Relaxed point defects in AgSb5La6 (C2/m)

Each is one defect in a periodic cell, named by the atoms that it adds and removes. Nearby atoms may have rearranged, and its site needn't be the most stable one. Unless it was free, the lattice is the bulk crystal's, which may come from another functional.

One La vacancy (Ag4La23Sb20), relaxed in r2SCAN:
47
Lattice="-9.3386 -6.9107 -7.5735 2.6854 0 15.1261 -9.3386 6.9107 -7.5735" pbc="T T T"
Sb -15.998 -0.035 -11.352
La -14.744 2.39 -9.557
La -14.723 -2.387 -9.515
Sb -9.366 -2.318 -7.594
Ag -13.342 -0.005 -7.58
Sb -9.335 2.315 -7.566
Ag -8.988 -6.263 -7.085
La -16.083 -0.008 -5.655
La -11.963 2.363 -5.663
La -7.963 4.59 -5.664
La -11.919 -2.416 -5.645
La -8.079 -0.06 -5.647
Sb -10.693 -4.678 -3.792
Sb -6.667 -2.246 -3.769
Sb -10.676 -0.011 -3.806
Sb -6.682 2.276 -3.814
Sb -10.675 4.625 -3.803
La -9.37 -2.422 -2.003
La -5.258 0.003 -1.953
La -13.263 0.013 -1.912
La -9.385 2.365 -1.947
Sb -7.998 -4.611 -0.022
Sb -11.977 -2.304 -0.02
Sb -3.99 -2.311 -0.009
Ag -7.998 -0.013 -0.006
Sb -11.987 2.283 -0.029
Sb -3.999 2.3 -0.005
Sb -8.011 4.6 -0.005
La -6.612 -2.378 1.912
La -10.778 0.026 1.931
La -2.703 0.003 1.921
La -6.616 2.376 1.923
Sb -5.325 -4.644 3.769
Sb -9.317 -2.275 3.759
Sb -5.315 -0.011 3.768
Sb -9.313 2.303 3.782
Sb -5.324 4.646 3.778
La -7.899 -0.003 5.612
La 0.103 0.001 5.581
La -4.038 2.37 5.625
La -8.006 -4.546 5.656
La -4.051 -2.408 5.672
La -8.001 4.592 5.668
Ag -2.65 0.004 7.544
La -1.336 -2.393 9.48
La -1.271 2.377 9.489
Sb 0.026 -0.002 11.343

One Ag vacancy (Ag3La24Sb20, net moment 1 μB), relaxed in r2SCAN:
47
Lattice="-9.3386 -6.9107 -7.5735 2.6854 0 15.1261 -9.3386 6.9107 -7.5735" pbc="T T T"
Sb -16.013 0 -11.374
La -14.716 -2.365 -9.5
La -14.716 2.365 -9.5
Sb -9.339 -2.313 -7.574
Ag -13.34 0 -7.573
Sb -9.339 2.313 -7.574
La -11.96 -2.368 -5.656
La -16.067 0 -5.653
La -11.96 2.368 -5.656
La -7.954 -4.528 -5.64
La -8.071 0 -5.642
La -7.954 4.528 -5.64
Sb -10.664 -4.632 -3.805
Sb -6.666 -2.282 -3.79
Sb -10.66 0 -3.798
Sb -6.666 2.282 -3.79
Sb -10.664 4.632 -3.805
La -13.233 0 -1.964
La -9.37 -2.371 -1.934
La -5.262 0 -1.936
La -9.37 2.371 -1.934
Sb -7.996 -4.605 -0.011
Sb -12.002 -2.301 -0.017
Sb -3.99 -2.301 -0.004
Ag -7.996 0 -0.011
Sb -12.002 2.301 -0.017
Sb -3.99 2.301 -0.004
Sb -7.996 4.605 -0.011
La -6.621 -2.371 1.913
La -10.73 0 1.915
La -2.759 0 1.943
La -6.621 2.371 1.913
Sb -5.328 -4.632 3.784
Sb -9.325 -2.282 3.769
Sb -5.332 0 3.777
Sb -9.325 2.282 3.769
Sb -5.328 4.632 3.784
La -8.038 -4.528 5.619
La -4.032 -2.368 5.635
La -7.921 0 5.621
La 0.076 0 5.632
La -4.032 2.368 5.635
La -8.038 4.528 5.619
Ag -2.652 0 7.552
La -1.276 -2.365 9.479
La -1.276 2.365 9.479
Sb 0.022 0 11.353

One Sb vacancy (Ag4La24Sb19), relaxed in r2SCAN:
47
Lattice="-9.3386 -6.9107 -7.5735 2.6854 0 15.1261 -9.3386 6.9107 -7.5735" pbc="T T T"
Sb -16.023 0.006 -11.362
La -14.697 -2.347 -9.489
La -14.712 2.364 -9.489
Ag -9.339 -6.85 -7.574
Ag -13.263 -0.038 -7.591
Sb -9.339 2.26 -7.574
La -16.048 0.002 -5.672
La -11.971 2.338 -5.672
La -7.981 4.544 -5.66
La -7.942 -4.589 -5.613
La -12.019 -2.361 -5.623
La -8.041 0.051 -5.588
Sb -10.657 -4.615 -3.815
Sb -6.679 -2.282 -3.794
Sb -10.67 -0.016 -3.807
Sb -6.674 2.291 -3.78
Sb -10.679 4.617 -3.795
La -9.383 -2.365 -1.931
La -13.278 0.003 -1.931
La -5.249 0.005 -1.934
La -9.381 2.364 -1.926
Sb -7.996 -4.596 -0.011
Sb -12.001 -2.309 -0.01
Sb -3.991 -2.309 -0.011
Ag -7.996 0.009 -0.011
Sb -12.027 2.322 -0.013
Sb -3.964 2.322 -0.008
Sb -7.996 4.604 -0.011
La -6.609 -2.365 1.91
La -10.743 0.005 1.913
La -2.714 0.003 1.91
La -6.611 2.364 1.905
Sb -5.335 -4.615 3.794
Sb -9.312 -2.282 3.773
Sb -5.321 -0.016 3.786
Sb -9.318 2.291 3.759
Sb -5.313 4.617 3.774
La -8.049 -4.589 5.592
La -3.972 -2.361 5.602
La -7.951 0.051 5.567
La -8.01 4.544 5.639
La 0.056 0.002 5.651
La -4.021 2.338 5.651
Ag -2.729 -0.038 7.57
La -1.294 -2.347 9.468
La -1.28 2.364 9.468
Sb 0.031 0.006 11.341
